Relaxed structures: amorphous SiO2/HfO2 with an oxide layer of 75% Th and 25% Li

Each slab has the added oxide between SiO2 below and HfO2 above. Learned potentials melted, quenched and relaxed it. DFT then relaxed only its middle, for up to 12 steps.

A slab (Hf24Li2O109Si24Th6), relaxed in r2SCAN:
165
Lattice="10.5 0 0 0 10.5 0 0 0 29" pbc="T T F"
O 7.79 6.24 5.208
O 10.41 6.859 5.198
O 4.939 6.402 5.26
O 6.233 4.165 5.433
O 9.533 4.225 5.538
O 2.525 7.428 5.583
O 0.733 9.463 5.569
O 2.498 0.951 5.748
O 7.831 2.153 5.83
Si 6.339 5.727 5.763
Si 9.263 5.832 5.791
O 10.414 1.648 5.855
Si 0.988 7.881 5.918
O 5.089 1.95 5.992
Si 1.001 0.464 6.196
Si 6.422 2.822 6.301
Si 9.294 2.764 6.264
Si 3.802 6.824 6.375
Si 3.625 1.691 6.66
O 2.949 3.075 7.146
O 4.55 7.909 7.34
O 3.467 5.588 7.408
O 6.349 5.993 7.37
O 9.305 6.053 7.415
O 0.857 7.606 7.521
O 0.977 0.293 7.802
O 1.061 4.887 7.758
O 7.126 8.416 7.845
O 3.947 0.714 7.893
O 9.174 3.035 7.888
O 6.599 3.22 7.888
Si 2.572 4.368 8.021
Si 5.906 7.375 8.075
Si 0.24 6.236 8.151
O 9.079 9.995 8.533
O 6.504 0.295 8.638
Si 7.905 3.385 8.865
Si 7.565 9.588 8.864
Si 0.093 10.319 9.083
Si 4.987 0.709 9.207
O 8.168 4.847 9.454
O 2.656 4.215 9.638
O 10.487 6.529 9.708
O 5.676 7.257 9.67
O 0.822 9.061 9.837
O 10.472 1.081 10.095
O 5.248 2.082 10.094
O 7.838 2.347 10.12
O 7.427 9.087 10.409
O 4.292 10.282 10.365
O 2.299 6.76 10.62
Si 0.878 7.601 10.57
Si 2.794 5.233 10.943
Si 6.598 7.786 10.903
Si 7.897 5.074 11.028
Si 6.495 2.521 11.069
O 6.511 4.169 11.26
O 4.365 5.288 11.288
O 7.676 6.644 11.267
Th 0.589 2.429 11.615
O 2.24 1.021 11.651
Si 3.528 0.028 11.824
O 9.084 4.478 11.951
O 0.286 7.792 12.036
O 1.898 4.485 12.117
O 5.713 8.128 12.195
O 3.222 8.967 12.356
O 6.635 1.922 12.526
Si 5.088 5.163 12.768
O 4.376 0.662 13.035
Si 4.386 8.079 13.12
O 6.544 5.469 13.396
O 4.093 6.451 13.4
O 4.422 3.889 13.515
O 9.915 2.418 13.622
O 0.313 10.47 13.769
Hf 0.266 8.437 13.874
Th 8.475 4.617 14.199
Th 5.449 1.892 14.488
O 9.315 7.281 14.52
O 1.851 7.425 14.543
Th 2.443 4.997 14.616
O 4.604 8.668 14.6
Si 0.048 1.306 14.652
O 1.408 2.062 15.149
O 7.255 3.062 15.073
O 0.27 5.05 15.3
O 3.661 3.396 15.896
O 9.731 0.914 16.013
O 0.415 8.873 16.12
O 3.46 0.363 16.22
Th 3.104 8.629 16.154
O 6.654 0.662 16.434
Li 8.087 1.993 16.398
O 7.919 5.603 16.356
O 3.24 6.2 16.491
Th 9.879 6.749 16.614
Hf 2.583 2.014 16.755
Hf 10.397 10.286 17.573
O 8.672 8.801 17.79
O 8.31 3.283 17.887
O 5.285 3.783 18.024
O 2.054 3.921 17.963
Hf 7.116 4.906 18.045
O 5.12 9.137 18.038
Hf 6.954 10.212 18.038
Hf 3.709 5.151 18.114
O 1.848 9.376 18.137
O 0.998 1.445 18.159
O 5.543 6.249 18.533
O 8.866 0.631 18.687
Li 3.531 10.314 18.718
O 0.225 7.02 18.773
O 3.489 1.658 18.872
O 8.311 6.13 19.022
O 3.178 6.748 19.267
O 6.512 1.186 19.381
Hf 1.704 2.784 19.543
Hf 8.539 2.403 19.584
Hf 5.132 2.597 19.628
Hf 5.052 7.879 19.585
Hf 8.838 7.884 19.632
Hf 1.679 8.088 19.642
O 6.954 8.768 20.011
O 10.343 3.376 20.077
O 6.944 3.748 20.11
O 3.464 3.918 20.138
O 3.484 9.116 20.205
O 10.425 9.139 20.166
O 1.677 2.577 21.768
O 5.175 2.576 21.768
O 8.676 2.577 21.769
O 1.674 7.827 21.769
O 5.177 7.827 21.771
O 8.676 7.827 21.771
O 1.68 5.102 21.961
O 5.176 5.102 21.964
O 8.677 5.1 21.968
O 1.677 10.352 21.964
O 5.179 10.351 21.963
O 8.676 10.351 21.968
Hf 3.427 3.988 22.253
Hf 6.926 3.988 22.253
Hf 10.428 3.988 22.252
Hf 3.427 9.239 22.253
Hf 6.927 9.238 22.258
Hf 10.427 9.237 22.256
Hf 1.678 1.324 23.351
Hf 5.178 1.323 23.351
Hf 8.677 1.323 23.353
Hf 1.679 6.572 23.351
Hf 5.176 6.573 23.354
Hf 8.678 6.572 23.354
O 3.427 2.616 23.724
O 6.923 2.615 23.723
O 10.428 2.614 23.722
O 3.423 7.866 23.723
O 6.926 7.865 23.729
O 10.427 7.862 23.726
O 3.428 0.176 23.778
O 6.926 0.175 23.782
O 10.428 0.175 23.778
O 3.428 5.425 23.78
O 6.925 5.426 23.777
O 10.43 5.423 23.777

A slab (Hf24Li2O109Si24Th6), relaxed in r2SCAN:
165
Lattice="10.5 0 0 0 10.5 0 0 0 29" pbc="T T F"
O 7.074 5.351 5.144
O 8.519 3.264 5.215
O 4.987 6.878 5.304
O 9.658 9.838 5.336
O 0.181 1.954 5.484
O 0.359 4.674 5.496
O 10.15 7.222 5.507
O 5.812 2.971 5.582
O 3.707 4.437 5.619
O 2.232 6.563 5.574
O 7.643 7.976 5.585
Si 7.146 3.866 5.813
Si 6.57 6.749 5.795
Si 9.993 3.36 5.907
Si 3.713 6.039 5.967
Si 9.18 8.419 6.011
Si 0.029 0.477 6.135
Si 0.732 6.16 6.075
O 3.584 1.677 6.227
Si 4.358 3.107 6.316
O 1.559 10.446 6.343
Si 2.772 0.63 7.186
O 7.267 3.893 7.437
O 6.54 6.491 7.383
O 9.819 3.483 7.518
O 9.779 0.637 7.58
O 3.912 6.239 7.571
O 9.44 8.628 7.63
O 0.684 6.24 7.705
O 3.672 9.899 7.787
O 4.418 3.445 7.886
O 2.139 1.494 8.414
Si 8.556 4.02 8.392
Si 5.299 6.483 8.395
O 8.817 5.601 8.715
Si 9.726 9.904 8.656
O 5.1 7.961 9.026
Si 10.266 6.253 9.073
Si 3.918 9.074 9.189
Li 2.367 5.547 9.293
Si 4.664 3.756 9.425
O 0.648 9.957 9.441
O 5.219 5.301 9.52
O 2.568 8.227 9.639
O 8.511 3.091 9.695
O 8.52 10.035 9.703
O 10.342 7.687 9.753
Si 2.106 2.221 9.865
O 0.619 2.75 10.019
O 3.096 3.605 9.964
O 5.648 2.739 10.118
O 0.591 5.405 10.217
Si 1.091 8.632 10.29
O 4.387 10.168 10.274
Si 9.692 2.701 10.767
O 2.504 1.232 11.067
Si 8.405 0.079 11.256
O 6.99 0.843 11.343
O 9.519 1.262 11.404
Si 3.824 0.428 11.607
Si 6.149 2.191 11.597
O 9.667 3.885 11.848
Si 0.147 5.193 11.856
O 1.083 8.613 11.854
O 4.766 1.591 12.245
O 8.657 9.464 12.348
O 6.833 3.368 12.399
O 9.654 6.316 12.45
O 1.476 4.941 12.689
Li 3.391 4.951 12.697
O 3.563 9.78 12.664
O 5.255 5.969 12.901
Th 7.52 5.186 13.654
Th 10.128 8.334 13.652
Si 3.364 9.404 14.239
Si 4.58 6.372 14.326
O 3.983 7.904 14.455
O 1.761 9.63 14.528
O 10.063 1.459 14.647
O 3.346 5.346 14.575
O 9.441 4.276 14.689
O 8.222 7.363 14.685
O 4.146 10.484 15.126
Th 1.22 4.826 15.161
O 6.965 3.52 15.253
O 5.813 5.965 15.326
O 0.693 6.98 15.281
Hf 0.832 0.578 15.782
Hf 8.821 2.592 15.801
O 7.657 0.984 15.895
O 10.017 9.282 15.901
O 1.708 2.489 16.064
Th 5.545 1.292 16.229
Th 7.886 8.413 16.676
Hf 6.311 4.678 16.916
O 4.787 3.353 17.035
Hf 0.852 8.018 17.127
O 10.107 1.47 17.348
O 0.287 4.517 17.252
O 6.176 9.683 17.3
O 1.833 9.81 17.328
O 8.162 3.871 17.473
O 2.26 6.641 17.457
O 6.755 6.634 17.565
O 9.606 6.99 17.915
Hf 1.271 2.869 18.035
O 5.706 1.386 18.481
O 2.689 1.529 18.557
O 9.452 9.529 18.581
Hf 9.416 4.799 18.781
O 2.52 4.205 18.863
O 5.962 4.611 18.92
O 4.748 8.243 19.199
Hf 9.45 0.955 19.311
O 10.136 3.012 19.347
O 1.256 8.208 19.321
Hf 5.953 9.938 19.302
Hf 2.37 10.104 19.276
Th 4.465 3.008 19.379
Hf 2.343 6.278 19.39
Hf 6.005 6.684 19.488
O 7.399 8.342 19.574
Hf 9.378 7.838 19.749
O 0.451 5.761 19.994
O 8.069 5.888 19.977
O 4.162 0.146 20.107
O 0.711 0.385 20.071
O 7.675 0.48 20.057
O 4.167 5.765 20.122
O 2.438 1.781 21.702
O 5.943 1.778 21.701
O 9.441 1.781 21.705
O 2.438 7.032 21.703
O 5.943 7.028 21.699
O 9.444 7.029 21.699
O 2.441 4.502 21.898
O 5.941 4.501 21.892
O 9.442 4.501 21.901
O 5.942 9.75 21.895
O 2.44 9.754 21.901
O 9.44 9.752 21.895
Hf 0.689 0.368 22.187
Hf 4.192 0.365 22.184
Hf 7.691 0.367 22.186
Hf 0.692 5.617 22.187
Hf 4.191 5.616 22.183
Hf 7.692 5.615 22.181
Hf 2.441 3.029 23.287
Hf 5.941 3.03 23.285
Hf 9.441 3.03 23.291
Hf 2.44 8.28 23.289
Hf 5.942 8.278 23.285
Hf 9.44 8.279 23.285
O 0.691 1.735 23.662
O 4.19 1.733 23.656
O 7.691 1.735 23.661
O 0.691 4.178 23.715
O 4.192 4.175 23.71
O 7.687 4.178 23.712
O 0.689 6.985 23.662
O 4.193 6.982 23.657
O 7.692 6.984 23.655
O 0.688 9.427 23.713
O 4.192 9.425 23.711
O 7.69 9.426 23.712

A slab (Hf24Li2O109Si24Th6), relaxed in r2SCAN:
165
Lattice="10.5 0 0 0 10.5 0 0 0 29" pbc="T T F"
O 1.726 0.815 5.26
O 8.563 4.352 5.314
O 8.873 7.211 5.393
O 9.904 9.843 5.381
O 4.494 1.259 5.459
O 7.326 1.817 5.584
O 9.898 2.016 5.618
O 2.766 3.223 5.641
Si 0.227 0.651 5.922
O 5.592 3.574 5.865
O 6.58 5.995 5.923
Si 2.967 1.622 5.952
Si 8.563 2.838 6
Si 8.208 5.837 5.97
Si 5.797 2.002 6.127
O 1.761 5.754 6.146
Si 9.53 8.482 6.209
Si 2.728 4.519 6.595
Si 5.654 4.928 6.731
O 0.451 7.987 6.763
O 4.114 5.325 6.856
Si 1.43 6.865 7.297
O 8.553 8.902 7.422
O 0.432 0.506 7.538
O 2.876 1.287 7.547
O 8.64 5.703 7.541
O 8.455 3.114 7.613
O 5.712 1.647 7.698
O 2.737 7.598 7.927
O 2.188 3.916 8.01
O 6.353 4.644 8.177
Si 7.969 4.474 8.387
Si 1.719 0.686 8.522
O 0.811 6.047 8.549
O 6.681 10.021 8.84
Si 8.082 9.222 8.92
Si 6.276 1.075 9.087
Si 1.567 4.782 9.197
O 2.151 9.773 9.154
Si 2.985 8.393 9.35
O 7.783 7.732 9.531
O 7.679 1.754 9.653
O 1.387 1.558 9.85
O 4.474 8.449 9.758
O 8.294 5.043 9.896
O 9.073 10.022 9.929
O 2.924 5.189 9.991
O 0.516 4.146 10.231
O 5.289 1.28 10.363
Li 5.87 7.643 10.369
Si 8.369 6.569 10.551
Si 8.486 0.832 10.733
O 2.156 7.61 10.664
Si 2.748 6.186 11.223
O 9.717 7.073 11.244
Si 0.88 1.405 11.387
O 9.74 1.536 11.41
O 7.114 6.694 11.62
O 7.352 0.374 11.821
Si 5.813 1.006 11.897
Si 0.61 4.215 11.856
O 4.135 6.239 12.024
O 1.288 0.082 12.218
O 1.292 2.754 12.248
O 1.632 5.483 12.233
O 9.73 4.465 12.586
O 4.885 10.417 12.598
Th 0.363 8.359 12.733
O 5.989 2.33 12.791
O 6.197 4.863 13.164
Si 6.827 6.331 13.171
O 3.022 8.071 13.377
Si 4.113 6.887 13.523
O 9.152 9.194 13.634
O 5.673 7.383 13.742
Si 6.298 3.438 13.944
Hf 3.493 9.984 13.943
O 8.112 6.462 14.105
O 3.037 1.354 14.467
O 7.841 3.433 14.549
Hf 9.332 4.893 14.516
O 3.624 5.902 14.685
O 0.41 6.439 14.71
O 1.31 9.515 14.747
O 0.516 3.712 14.941
Th 7.389 9.819 15.033
Th 0.861 1.322 15.061
O 5.214 3.435 15.109
Hf 1.974 5.07 15.413
O 4.75 9.906 15.368
O 9.244 0.89 15.653
O 6.615 1.239 15.685
Th 4.349 1.654 16.423
O 2.897 3.637 16.419
Li 5.427 4.838 16.535
Th 0.354 8.044 16.477
O 8.603 8.775 16.514
O 8.897 4.838 16.551
O 2.004 0.907 16.898
Th 8.129 2.408 16.916
O 1.686 5.861 17.227
O 2.294 8.388 17.503
O 6.145 3.236 17.574
O 6.705 6.384 17.679
O 6.829 10.148 17.825
O 0.072 9.71 17.975
O 0.54 3.07 18.056
Hf 8.411 5.6 18.29
O 3.98 0.204 18.418
Hf 2.25 4.007 18.351
O 9.453 7.279 18.418
Hf 8.597 9.352 18.476
Hf 1.948 10.274 18.637
O 4.154 5.597 18.747
O 8.951 0.979 18.827
O 3.765 2.82 18.848
O 8.715 3.695 18.968
Hf 2.595 7.073 19.027
Hf 5.687 6.731 19.362
O 4.359 8.22 19.367
Hf 5.545 10.066 19.379
Hf 5.546 3.273 19.471
Hf 10.102 2.378 19.631
O 1.745 5.237 19.844
O 7.006 8.486 19.829
O 1.392 1.333 19.875
O 6.302 1.472 19.881
O 6.72 5.008 19.92
O 1.738 8.592 19.952
O 0.229 3.217 21.555
O 5.479 3.217 21.561
O 0.227 6.719 21.556
O 5.477 6.72 21.561
O 0.227 10.217 21.556
O 5.476 10.218 21.562
O 2.758 3.218 21.754
O 8.006 3.219 21.758
O 2.756 6.718 21.755
O 8.004 6.721 21.759
O 2.755 10.219 21.755
O 8.004 10.219 21.758
Hf 1.644 1.469 22.039
Hf 6.893 1.469 22.047
Hf 1.645 4.967 22.039
Hf 6.895 4.969 22.045
Hf 1.643 8.468 22.039
Hf 6.891 8.47 22.048
Hf 4.23 3.217 23.145
Hf 9.482 3.218 23.143
Hf 4.228 6.717 23.145
Hf 9.48 6.719 23.142
Hf 4.227 10.218 23.146
Hf 9.48 10.218 23.142
O 0.275 1.469 23.51
O 5.524 1.468 23.518
O 0.276 4.966 23.51
O 5.524 4.968 23.515
O 0.275 8.469 23.513
O 5.523 8.468 23.52
O 3.082 1.469 23.568
O 8.335 1.469 23.571
O 3.084 4.968 23.569
O 8.336 4.971 23.57
O 3.082 8.468 23.567
O 8.335 8.47 23.571

A slab (Hf24Li2O109Si24Th6), relaxed in r2SCAN:
165
Lattice="10.5 0 0 0 10.5 0 0 0 29" pbc="T T F"
O 9.453 1.031 5.246
O 0.976 9.902 5.238
O 2.692 1.472 5.258
O 9.105 8.671 5.444
O 3.424 9.337 5.431
O 3.265 4.152 5.481
O 4.354 6.725 5.504
O 8.498 3.562 5.627
Si 9.963 10.041 5.757
O 0.69 3.065 5.876
O 5.934 4.643 5.916
Si 2.359 10.477 5.853
Si 9.647 2.476 6.041
Si 2.338 2.895 6.008
O 8.193 6.123 5.971
Si 4.397 5.188 6.119
Si 4.208 8.184 6.251
Si 7.524 4.675 6.356
O 5.645 8.907 6.529
Si 8.807 7.499 6.577
O 10.143 7.243 7.441
O 9.979 10.101 7.379
O 2.252 0.192 7.485
O 9.347 2.107 7.604
O 2.799 2.696 7.565
O 3.351 7.867 7.604
O 7.481 0.161 7.731
O 3.961 5.355 7.687
O 7.769 8.031 7.684
Si 6.704 9.219 7.714
O 7.533 4.379 7.942
Si 9.003 0.622 8.161
Si 2.952 1.328 8.429
Si 3.072 6.487 8.439
O 1.5 6.109 8.573
O 4.458 0.77 8.693
Si 0.087 6.728 8.945
O 5.858 9.206 9.181
Si 8.099 4.749 9.425
O 9.468 5.649 9.36
O 9.174 0.598 9.749
Si 5.245 0.097 9.919
O 2.242 1.387 9.879
Li 5.316 7.437 9.886
O 3.43 6.879 9.973
O 6.944 5.733 10.086
O 0.726 7.601 10.228
O 8.292 3.445 10.312
O 6.343 1.03 10.542
Si 2.107 7.036 11.035
O 4.035 10.323 11.08
Si 2.623 0.737 11.316
Th 8.254 1.589 11.508
Si 7.008 6.373 11.591
O 5.847 7.488 11.626
O 1.821 5.632 11.742
O 8.456 7.154 11.672
O 1.452 10.265 11.839
O 2.77 7.894 12.264
O 2.784 1.953 12.356
O 6.787 5.313 12.776
Si 9.437 7.077 12.948
O 0.241 8.063 12.908
O 6.667 10.062 12.954
O 9.59 10.372 13.003
O 9.99 5.571 13.105
Si 0.59 9.688 13.103
O 8.931 3.018 13.152
Th 4.764 8.682 13.196
O 4.929 1.941 13.754
Si 3.405 2.514 13.759
O 3.542 4.125 13.893
Th 2.106 5.943 13.931
Si 9.509 4.243 14.002
O 8.544 7.55 14.223
Hf 8.106 9.59 14.211
O 4.374 6.693 14.348
O 1.336 9.938 14.494
O 0.5 3.92 14.642
Th 5.951 4.959 14.805
O 4.054 10.115 14.779
O 2.458 2.024 15.024
O 8.485 4.836 15.115
O 7.613 0.783 15.268
O 6.35 8.959 15.29
Hf 5.557 0.96 15.351
O 0.71 6.651 15.543
O 9.356 9.412 15.914
O 5.622 3.032 15.97
Hf 2.517 10.476 16.086
O 6.644 6.53 16.316
Hf 1.171 3.073 16.352
Th 9.379 6.766 16.555
Si 6.267 8.065 16.642
O 9.571 2.265 16.705
Hf 8.731 0.408 16.937
O 4.304 1.008 16.927
O 2.442 4.318 17.056
O 2.022 9.039 17.317
O 1.537 1.328 17.42
O 4.953 8.441 17.439
O 7.592 4.126 17.644
O 10.253 4.519 17.582
O 7.528 8.489 17.621
O 6.872 1.264 17.733
Si 9.055 3.434 17.776
Hf 5.262 2.665 17.934
O 5.067 4.713 18.382
O 10.091 8.081 18.474
O 8.873 10.356 18.919
O 3.675 2.565 19.127
O 8.469 6.262 19.103
Hf 1.552 8.401 19.143
O 8.996 2.706 19.224
Th 2.769 4.878 19.218
O 3.313 7.187 19.222
Hf 6.834 5.031 19.324
Hf 2.158 1.267 19.428
Hf 8.309 8.301 19.443
Hf 4.73 8.578 19.387
O 3.426 10.017 19.509
Hf 7.629 1.251 19.597
Li 10.069 5.262 19.638
O 6.348 2.983 19.873
O 1.241 3.069 19.924
O 1.004 6.436 19.938
O 6.112 6.872 19.935
O 6.409 9.925 19.954
O 0.912 10.151 19.977
O 2.285 1.343 21.575
O 7.536 1.343 21.576
O 2.285 4.837 21.573
O 7.535 4.839 21.578
O 2.284 8.342 21.57
O 7.533 8.341 21.576
O 5.007 1.338 21.765
O 10.258 1.346 21.771
O 5.007 4.835 21.77
O 10.256 4.841 21.769
O 5.006 8.337 21.767
O 10.256 8.342 21.771
Hf 0.875 3.094 22.059
Hf 6.125 3.087 22.058
Hf 0.87 6.591 22.054
Hf 6.121 6.587 22.058
Hf 0.872 10.093 22.057
Hf 6.123 10.089 22.057
Hf 3.539 1.337 23.158
Hf 8.788 1.343 23.162
Hf 3.536 4.835 23.159
Hf 8.787 4.84 23.162
Hf 3.534 8.336 23.156
Hf 8.784 8.34 23.161
O 2.244 3.091 23.534
O 7.493 3.091 23.534
O 2.24 6.592 23.526
O 7.49 6.594 23.533
O 2.241 10.088 23.53
O 7.491 10.091 23.533
O 4.686 3.084 23.583
O 9.936 3.094 23.587
O 4.681 6.585 23.582
O 9.932 6.59 23.583
O 4.683 10.087 23.58
O 9.933 10.093 23.582

A slab (Hf24Li2O109Si24Th6), relaxed in r2SCAN:
165
Lattice="10.5 0 0 0 10.5 0 0 0 29" pbc="T T F"
O 9.097 1.572 5.079
O 8.231 4.339 5.168
O 7.171 6.848 5.169
O 8.261 9.441 5.225
O 0.413 10.182 5.468
Si 9.341 0.075 5.73
O 5.529 4.785 5.84
Si 7.1 5.345 5.85
O 3.192 10.084 5.82
Si 8.939 3.014 5.871
Si 7.196 8.347 5.857
O 5.653 8.899 5.875
O 5.599 0.946 6.053
O 2.897 3.779 6.292
O 10.487 3.394 6.382
Si 4.717 10.113 6.44
Si 1.708 10.411 6.452
O 1.726 1.472 6.891
O 7.702 2.66 6.895
Si 4.393 4.19 6.898
Si 1.526 3.075 6.956
Si 6.295 1.896 7.192
O 9.164 0.213 7.348
O 7.541 5.536 7.409
O 7.702 8.119 7.386
O 5.116 2.912 7.594
O 1.435 9.415 7.708
O 4.487 10.1 8.049
O 4.138 5.215 8.131
O 6.744 0.899 8.383
Si 7.386 6.855 8.353
O 1.603 3.578 8.489
Si 8.28 0.438 8.668
O 5.848 6.997 8.852
O 9.178 1.711 9.349
O 10.185 5.417 9.28
Si 1.331 9.154 9.292
Si 0.943 4.493 9.645
O 8.358 7.097 9.56
Si 4.207 9.841 9.632
Si 3.681 5.179 9.713
O 0.385 7.918 9.651
O 2.84 8.99 9.827
O 2.128 5.547 9.945
O 0.714 10.496 9.944
Si 9.835 6.773 10.119
O 8.543 10.106 10.107
O 3.936 3.694 10.309
O 4.378 0.701 10.418
Si 9.868 0.693 10.427
O 5.33 8.899 10.432
Si 5.621 7.284 10.457
O 4.361 6.292 10.701
O 0.488 3.617 10.898
O 9.615 6.672 11.694
O 6.622 6.906 11.651
Si 3.676 3.058 11.79
Th 6.105 0.639 11.905
O 10.225 1.334 11.868
O 2.333 2.126 11.912
Si 0.793 2.612 12.123
O 5.016 2.436 12.379
O 3.372 4.341 12.761
Li 4.825 6.254 12.942
Hf 8.189 7.599 12.877
O 6.92 9.212 12.931
O 9.58 9.198 13.136
O 7.704 1.742 13.179
O 0.435 3.222 13.539
Li 9.321 0.669 13.55
O 5.067 10.45 13.768
O 4.552 7.916 14.048
O 1.534 8.027 14.052
Si 0.021 8.446 14.247
Si 5.853 8.893 14.23
Si 3.369 4.236 14.396
O 8.005 4.3 14.399
O 9.598 7.073 14.392
Si 7.7 2.675 14.503
O 7.006 7.473 14.609
O 2.114 5.157 14.833
O 4.594 5.254 14.792
Th 10.327 4.845 15.039
O 3.418 2.799 15.086
O 6.278 2.646 15.299
O 8.93 2.092 15.434
Th 2.977 7.271 15.583
O 10.339 9.367 15.627
O 2.865 10.039 15.563
O 6.2 9.566 15.726
Th 4.66 1.016 15.78
Th 6.44 5.133 16.129
O 0.76 6.3 16.584
Th 8.155 8.563 16.629
O 8.45 6.177 16.707
Hf 1.444 10.099 16.837
O 4.922 7.058 17.038
O 10.262 3.962 17.205
Hf 9.129 2.232 17.451
O 7.653 3.747 17.468
O 1.951 8.351 17.542
O 8.288 0.257 17.632
O 0.393 1.169 17.729
O 2.879 0.549 18.049
O 5.619 0.979 17.994
Hf 10.062 5.837 18.09
O 5.273 4.446 18.163
O 9.635 7.949 18.249
O 7.036 8.059 18.665
Hf 5.065 7.46 18.948
Hf 4.389 0.684 19.4
O 8.279 2.353 19.402
Hf 7.146 4.116 19.395
O 3.301 6.259 19.378
O 3.791 8.952 19.413
Hf 7.536 0.479 19.513
Hf 1.424 1.286 19.523
O 8.464 5.683 19.494
Hf 1.956 7.969 19.547
O 3.185 2.483 19.656
Hf 4.063 4.348 19.749
O 0.496 6.51 19.916
Hf 8.615 7.779 19.967
O 1.045 9.739 20.009
O 0.422 2.733 20.13
O 5.761 5.883 20.125
O 5.668 2.822 20.15
O 8.78 9.705 20.237
O 5.888 9.973 20.154
O 1.957 0.926 21.712
O 7.209 0.934 21.718
O 1.959 4.43 21.713
O 7.209 4.424 21.718
O 1.959 7.928 21.717
O 7.208 7.928 21.717
O 4.681 0.929 21.907
O 9.93 0.928 21.907
O 4.681 4.427 21.911
O 9.932 4.429 21.909
O 4.682 7.928 21.912
O 9.93 7.929 21.911
Hf 0.546 2.679 22.194
Hf 5.799 2.678 22.204
Hf 0.547 6.179 22.199
Hf 5.796 6.177 22.201
Hf 0.546 9.678 22.197
Hf 5.796 9.68 22.199
Hf 3.21 0.927 23.297
Hf 8.462 0.928 23.302
Hf 3.209 4.426 23.3
Hf 8.462 4.427 23.302
Hf 3.211 7.927 23.301
Hf 8.461 7.928 23.301
O 1.916 2.679 23.667
O 4.357 2.676 23.726
O 7.167 2.681 23.681
O 9.61 2.677 23.722
O 1.916 6.178 23.674
O 4.357 6.176 23.725
O 7.167 6.179 23.674
O 9.608 6.178 23.725
O 1.916 9.682 23.672
O 4.357 9.678 23.723
O 7.166 9.682 23.672
O 9.608 9.678 23.725

A slab (Hf24Li2O109Si24Th6), relaxed in r2SCAN:
165
Lattice="10.5 0 0 0 10.5 0 0 0 29" pbc="T T F"
O 8.393 4.509 5.038
O 8.244 7.063 5.028
O 7.973 9.884 5.113
O 0.347 5.81 5.25
O 7.394 2.097 5.381
O 5.726 4.216 5.513
O 3.001 4.612 5.542
Si 9.213 5.822 5.565
O 9.852 1.128 5.717
Si 7.237 3.66 5.817
Si 8.248 0.815 5.889
Si 8.273 8.459 5.87
O 0.649 3.451 5.96
O 4.195 2.248 6.15
Si 1.443 4.853 6.053
Si 4.308 3.884 6.237
O 9.821 8.393 6.306
Si 0.405 1.994 6.597
O 1.873 1.411 6.847
O 1.326 9.439 7.117
Si 3.43 1.327 7.237
O 9.158 5.789 7.192
O 7.431 8.527 7.285
O 3.8 10.243 7.342
O 7.784 0.582 7.443
O 7.485 3.846 7.43
O 1.698 5.361 7.583
Si 0.031 8.687 7.709
O 4.382 4.26 7.841
O 3.086 7.684 7.904
O 10.147 2.132 7.992
Si 2.68 9.255 7.964
Si 8.338 4.94 8.288
Si 7.905 9.722 8.324
Si 1.965 6.646 8.523
O 0.535 7.417 8.58
O 3.798 1.893 8.709
O 9.495 9.501 8.653
Si 4.189 3.372 9.19
O 9.363 4.191 9.284
O 7.393 5.832 9.297
Si 9.785 2.637 9.477
O 2.401 9.664 9.541
O 7.027 9.749 9.623
O 5.573 3.268 10.035
O 2.44 6.334 10.005
O 8.619 1.716 10.12
O 2.983 3.805 10.157
O 4.702 9.064 10.565
O 0.339 2.616 10.744
Si 7.202 6.124 10.892
Si 6.272 9.166 10.909
Si 3.214 9.571 10.954
O 6.835 7.665 11.196
Si 2.072 6.758 11.509
Si 5.766 3.598 11.612
O 6.074 5.2 11.643
O 8.565 5.7 11.644
O 0.452 6.75 11.648
O 3.228 0.426 11.847
O 2.62 8.266 11.816
Th 2.068 3.447 12.054
O 6.461 10.239 12.093
Th 8.917 1.53 12.249
O 6.886 2.651 12.338
O 4.419 3.178 12.434
O 2.625 5.623 12.5
Si 9.832 6.024 12.56
O 9.129 9.884 12.732
O 10.373 4.671 13.258
Th 5.088 0.97 13.373
O 0.396 2.161 13.514
O 9.361 7.191 13.637
Si 9.77 8.806 13.741
Li 2.503 8.23 13.812
O 0.836 9.053 13.764
Li 4.706 5.969 14.3
O 3.684 9.863 14.293
Th 1.702 0.467 14.778
O 3.428 2.116 14.761
O 6.27 10.418 14.999
O 8.567 1.835 15.13
Hf 10.224 3.557 15.142
O 6.122 7.034 15.138
O 3.023 7.067 15.2
O 9.105 9.039 15.23
O 8.38 4.622 15.404
O 3.657 4.678 15.36
O 5.758 3.007 15.477
Si 4.166 3.172 15.788
O 1.033 5.034 15.784
Hf 7.944 0.035 16.018
Si 2.521 5.737 15.958
Th 8.084 6.878 16.035
Th 4.736 8.71 16.029
O 0.877 2.132 16.092
O 1.71 9.524 16.361
Hf 7.48 3.12 16.564
O 7.103 8.8 17.123
O 3.817 3.034 17.326
O 9.62 3.564 17.274
O 9.698 0.156 17.423
O 10.252 7.183 17.404
O 7.424 1.241 17.575
O 2.459 5.946 17.589
O 4.47 10.267 17.566
Hf 0.545 9.014 17.843
O 4.705 7.398 17.906
Hf 0.405 2.013 18.086
O 7.496 6.324 18.216
O 6.765 3.731 18.274
Hf 0.416 5.373 18.263
O 1.814 0.771 18.619
O 1.466 3.603 18.74
Hf 6.377 7.842 18.99
O 2.177 8.742 18.971
Hf 8.409 0.329 19.152
Hf 3.43 3.539 19.21
Hf 3.525 10.442 19.215
Hf 3.167 7.033 19.349
O 9.939 9.43 19.528
O 9.741 1.726 19.744
O 4.287 1.812 19.742
Hf 7.546 4.757 19.692
O 9.498 5.039 19.67
O 4.25 5.29 19.723
O 7.371 9.289 19.82
O 1.272 6.16 19.872
O 4.614 8.671 20.062
O 6.473 6.271 20.683
O 8.172 3.285 21.149
O 8.818 7.179 21.115
O 3.145 3.6 21.34
O 5.775 0.219 21.449
Hf 9.57 9.131 21.414
O 3.162 0.221 21.5
O 8.482 0.323 21.478
O 5.673 3.666 21.459
O 3.212 7.07 21.464
O 0.391 3.693 21.683
Hf 10.221 5.69 21.666
Hf 4.652 1.947 21.836
Hf 9.82 1.891 21.943
Hf 4.758 5.481 21.866
O 0.462 0.035 22.007
O 0.484 7.638 22.213
Hf 4.559 9.16 22.178
Hf 7.333 6.902 22.537
O 5.358 7.429 22.667
Hf 7.245 3.594 22.861
O 8.637 5.326 22.873
Hf 7.112 0.281 23.014
Hf 1.938 3.696 22.985
O 8.072 8.802 22.976
Hf 2.038 0.417 23.146
Hf 2.178 7.043 23.122
O 6.006 2.033 23.344
O 3.285 2.017 23.376
O 3.363 5.309 23.385
O 6.207 5.268 23.363
O 0.909 5.452 23.427
O 0.807 2.026 23.548
O 8.481 1.95 23.495
O 2.739 8.998 23.571
O 5.496 9.838 23.753
